Relaxed point defects in BeAl2SiN4 (I-42m)

Each is one defect in a periodic cell, named by the atoms that it adds and removes. Nearby atoms may have rearranged, and its site needn't be the most stable one. Unless it was free, the lattice is the bulk crystal's, which may come from another functional.

O in place of one N atom (Al24Be12N47OSi12, atomic moments summing to 0.2 μB), loosely relaxed in HSE06:
96
Lattice="-6.3304 -6.3304 -4.2229 6.3304 -6.3304 -4.2229 4.2203 -4.2203 8.4458" pbc="T T T"
Al -0.042 -10.544 -6.371
O 0.889 -11.771 -5.312
N -1.016 -9.49 -5.205
N 3.205 -9.458 -5.203
Si 0.004 -8.449 -4.218
Si 4.232 -8.432 -4.206
Be -2.107 -6.343 -4.219
Be 2.105 -6.33 -4.218
Be 2.32 -10.345 -4.035
N 1.025 -13.681 -3.254
N 3.184 -11.613 -3.24
N 1.05 -9.481 -3.24
N 5.257 -9.477 -3.236
N -1.025 -7.419 -3.237
N 3.186 -7.402 -3.241
N -3.21 -5.254 -3.218
N 1.026 -5.257 -3.239
N 5.24 -5.264 -3.242
Al 2.108 -12.658 -2.116
Al 0.001 -10.552 -2.114
Al 4.224 -10.539 -2.098
Al 6.332 -8.46 -2.119
Al -2.109 -8.448 -2.117
Al 2.124 -8.437 -2.102
Al -4.213 -6.371 -2.145
Al 0.001 -6.335 -2.113
Al 4.203 -6.334 -2.117
Al -2.111 -4.221 -2.113
Al 2.103 -4.227 -2.115
N 3.132 -13.745 -0.99
N 1.079 -11.582 -0.988
N 5.299 -11.585 -0.98
N -1.083 -9.526 -0.987
N 3.133 -9.528 -0.969
N -3.153 -7.35 -0.99
N 1.082 -7.364 -0.986
N 5.277 -7.388 -1
N -1.089 -5.308 -0.988
N 3.133 -5.307 -0.982
N 1.078 -3.145 -0.989
Be 4.203 -12.665 0.007
Si 2.104 -10.556 0.01
Si 6.329 -10.556 0.007
Be 4.202 -8.46 0.015
Be 0 -8.443 0.005
Si 6.258 -6.402 0.022
Si -2.114 -6.328 0.002
Si 2.103 -6.335 0.007
Be 0.008 -4.222 0.005
Be 4.216 -4.22 0.006
Si 2.104 -2.126 0
N 5.301 -13.761 1.006
N 3.133 -11.588 0.992
N 7.357 -11.584 0.989
N 1.074 -9.529 0.99
N 5.298 -9.53 0.99
N -1.089 -7.355 0.984
N 3.135 -7.361 0.99
N 1.078 -5.305 0.989
N 5.308 -5.307 0.97
N 3.137 -3.146 0.988
N 1.072 -1.087 0.981
Al 2.109 -12.672 2.112
Al 6.332 -12.663 2.111
Al -0.005 -10.556 2.114
Al 4.212 -10.555 2.114
Al 8.44 -10.553 2.108
Al -2.115 -8.44 2.106
Al 2.104 -8.445 2.111
Al 6.324 -8.445 2.11
Al -0.003 -6.334 2.11
Al 4.216 -6.338 2.114
Al 2.104 -4.223 2.112
N 1.024 -11.645 3.24
N 5.244 -11.643 3.235
N -1.031 -9.468 3.241
N 3.187 -9.471 3.244
N 7.411 -9.467 3.232
N 1.02 -7.419 3.239
N 5.247 -7.417 3.236
N 3.194 -5.249 3.234
N 1.025 -3.196 3.244
Si -0.002 -8.443 4.227
Si 4.218 -8.443 4.228
Si 8.433 -8.441 4.222
Be 2.102 -6.34 4.23
Be 6.32 -6.339 4.23
Si 4.22 -4.223 4.225
Be 2.111 -2.121 4.225
N 3.186 -7.415 5.209
N 7.408 -7.418 5.212
N 5.246 -5.252 5.21
N 3.189 -3.194 5.205
Al 4.22 -6.336 6.329
N 3.138 -5.305 7.457
Be 4.214 -4.226 8.441

O in place of one N atom (Al24Be12N47OSi12, charge -1), loosely relaxed in HSE06:
96
Lattice="-6.3304 -6.3304 -4.2229 6.3304 -6.3304 -4.2229 4.2203 -4.2203 8.4458" pbc="T T T"
N -1.069 -11.567 -7.45
Al 0.021 -10.536 -6.339
O 1.203 -11.455 -5.355
N -1.01 -9.47 -5.22
N 3.208 -9.441 -5.212
Be -2.106 -10.542 -4.218
Be 2.148 -10.509 -4.244
Si -4.223 -8.433 -4.216
Si 0.009 -8.45 -4.222
Si 4.228 -8.421 -4.22
N 1.138 -13.734 -3.259
N 3.189 -11.612 -3.259
N -1.067 -11.53 -3.259
N 1.05 -9.476 -3.252
N -3.185 -5.247 -3.251
N 5.25 -9.467 -3.249
N -5.245 -7.392 -3.226
N -1.029 -7.426 -3.242
N 3.187 -7.406 -3.241
N 1.018 -5.273 -3.21
Al 2.117 -12.662 -2.134
Al 0 -10.55 -2.132
Al 4.219 -10.542 -2.112
Al -2.112 -8.451 -2.118
Al 6.341 -8.451 -2.121
Al 2.12 -8.445 -2.107
Al -4.211 -6.31 -2.113
Al -0.011 -6.348 -2.107
Al 4.216 -6.323 -2.12
Al -2.121 -4.219 -2.106
Al 2.1 -4.225 -2.105
N 5.281 -7.385 -1.067
N 3.139 -13.74 -0.986
N 1.069 -11.596 -1
N 5.303 -11.589 -1.008
N -1.081 -9.526 -0.988
N 3.123 -9.542 -0.985
N 1.067 -7.373 -0.994
N -3.134 -7.345 -1.008
N -1.09 -5.307 -0.992
N 3.124 -5.313 -0.988
N 1.078 -3.124 -0.985
Be 4.216 -16.87 0.003
Be 4.218 -12.659 -0.012
Si 2.098 -10.565 -0.009
Si 6.335 -10.577 -0.006
Be -0.004 -8.454 -0.006
Be -4.2 -8.443 -0.002
Si -2.116 -6.328 -0.003
Si 2.085 -6.339 0
Be -0.005 -4.214 0
Be 4.254 -8.414 0.09
Si 5.918 -6.75 0.413
N 5.306 -13.726 0.973
N -1.084 -11.575 0.999
N 3.122 -11.589 0.984
N 7.38 -11.59 0.977
N 5.31 -9.613 0.997
N 1.071 -9.542 0.986
N -1.091 -7.36 0.979
N 3.055 -7.363 0.996
N 1.065 -5.291 0.972
N 3.125 -3.134 0.985
Al 2.111 -12.667 2.114
Al 6.337 -12.648 2.102
Al -0.006 -10.554 2.116
Al 4.213 -10.574 2.114
Al 8.426 -10.528 2.105
Al 2.092 -8.454 2.116
Al -2.119 -8.442 2.104
Al 6.245 -8.389 2.093
Al 4.278 -6.427 2.09
Al 0.001 -6.335 2.096
Al 2.126 -4.248 2.108
N 1.028 -11.636 3.239
N 5.248 -11.642 3.24
N -1.028 -9.461 3.238
N 3.198 -9.47 3.243
N 7.393 -9.452 3.236
N 1.022 -7.413 3.233
N 3.214 -5.283 3.223
N 1.031 -3.213 3.225
N 5.252 -7.418 3.38
Be 2.112 -10.552 4.219
Be 6.326 -10.545 4.224
Si 0.001 -8.432 4.219
Si 8.433 -8.436 4.218
Be 2.125 -6.335 4.219
Si 4.222 -4.242 4.21
Si 4.213 -8.451 4.268
Be 6.315 -6.351 4.256
N 3.172 -7.418 5.232
N 7.42 -7.423 5.229
N 3.204 -3.205 5.198
Al 4.209 -6.324 6.333
N 3.138 -5.281 7.46

One N vacancy (Al32Be16N63Si16, net moment 1 μB), relaxed in r2SCAN:
127
Lattice="8.4405 8.4405 0 -8.4405 8.4405 0 0 -8.4405 8.4458" pbc="T T T"
Be 0.001 0.001 0.008
Si -2.091 2.102 0.021
Be -4.216 4.225 0.017
Be 0.005 4.213 0.008
Si -6.339 6.35 0.021
Si -2.112 6.328 0.016
Be -4.227 8.445 0.008
Be -0.002 8.439 -0.001
Si 2.107 10.548 0.002
N -1.062 1.064 1.008
N -3.127 3.129 1
N 1.082 3.149 0.974
N -5.311 5.313 1
N -1.079 5.299 0.997
N 3.141 5.307 0.976
N -7.377 7.378 1.008
N -3.141 7.362 0.997
N 1.085 7.359 0.984
N 5.294 7.355 0.97
N -5.291 9.523 0.974
N -1.082 9.525 0.984
N 3.137 9.521 0.986
N -3.134 11.582 0.976
N 1.08 11.578 0.986
N -1.086 13.735 0.97
Al -2.087 4.2 2.121
Al 2.113 4.223 2.098
Al 0.005 6.331 2.111
Al 4.221 6.33 2.104
Al 8.423 6.322 2.11
Al -4.241 6.353 2.121
Al -2.109 8.446 2.111
Al 2.111 8.439 2.11
Al 6.322 8.423 2.11
Al 4.22 10.545 2.114
Al -4.218 10.554 2.098
Al -0.001 10.552 2.11
Al -2.11 12.661 2.104
Al 2.104 12.661 2.114
Al 2.028 0.099 2.157
Al 0.099 2.028 2.157
N -1.133 -1.133 3.238
N -3.195 1.018 3.234
N -0.982 3.149 3.239
N -5.249 3.191 3.231
N 3.234 3.234 3.233
N -7.423 5.246 3.234
N 1.04 5.249 3.232
N 5.249 5.249 3.232
N -3.19 5.251 3.23
N -1.026 7.415 3.234
N 3.193 7.408 3.233
N -5.291 7.459 3.239
N -3.192 9.48 3.232
N 1.028 9.468 3.232
N -1.032 11.634 3.233
Be 2.089 -2.101 4.217
Si -0.076 -0.076 4.162
Si 4.212 0.021 4.211
Be -6.331 2.11 4.222
Be -2.101 2.089 4.217
Be 6.334 2.116 4.223
Si -4.221 4.22 4.216
Si 0.021 4.212 4.211
Si 4.246 4.246 4.236
Si 8.434 4.218 4.226
Be -2.108 6.332 4.21
Be 2.116 6.334 4.223
Be 6.298 6.298 4.224
Si 0.002 8.443 4.223
Si 4.218 8.434 4.226
Be 2.29 2.29 4.299
N -1.033 -3.206 5.224
N -3.206 -1.033 5.224
N 1.01 -1.034 5.2
N -5.25 1.026 5.208
N -1.034 1.01 5.2
N 3.178 1.065 5.195
N -7.414 3.191 5.208
N -3.189 3.19 5.197
N 1.065 3.178 5.195
N 5.252 3.198 5.223
N -1.012 5.235 5.2
N -5.251 5.251 5.197
N 3.198 5.252 5.223
N -3.206 7.429 5.2
N 1.03 7.414 5.209
N -1.027 9.471 5.209
Al 0.002 -6.33 6.337
Al -0.009 -2.115 6.339
Al -6.33 0.002 6.337
Al -2.115 -0.009 6.339
Al 2.092 0.005 6.313
Al -4.218 2.11 6.327
Al 0.005 2.092 6.313
Al -6.331 4.223 6.327
Al -2.107 4.215 6.32
Al -4.225 6.334 6.32
Al 0.002 6.331 6.33
Al -2.11 8.442 6.33
Al -2.106 -4.224 6.356
Al -4.224 -2.106 6.356
Al 4.233 2.119 6.356
Al 2.119 4.233 6.356
N 3.131 -1.074 7.438
N -5.3 3.141 7.447
N -1.074 3.131 7.438
N -3.138 5.302 7.438
N -1.085 7.355 7.448
N -1.077 -5.31 7.47
N -3.141 -3.141 7.475
N 1.084 -3.136 7.453
N -5.31 -1.077 7.47
N -1.087 -1.087 7.466
N -7.357 1.084 7.457
N -3.136 1.084 7.453
N 1.083 1.083 7.452
N 5.312 1.082 7.466
N 3.141 3.141 7.47
N 1.082 5.312 7.466
Si 2.111 -2.106 8.435
Be 4.219 -0.003 8.439
Si -6.327 2.114 8.442
Si -2.106 2.111 8.435
Be -4.22 4.221 8.43
Be -0.003 4.219 8.439
Si -2.114 6.327 8.432
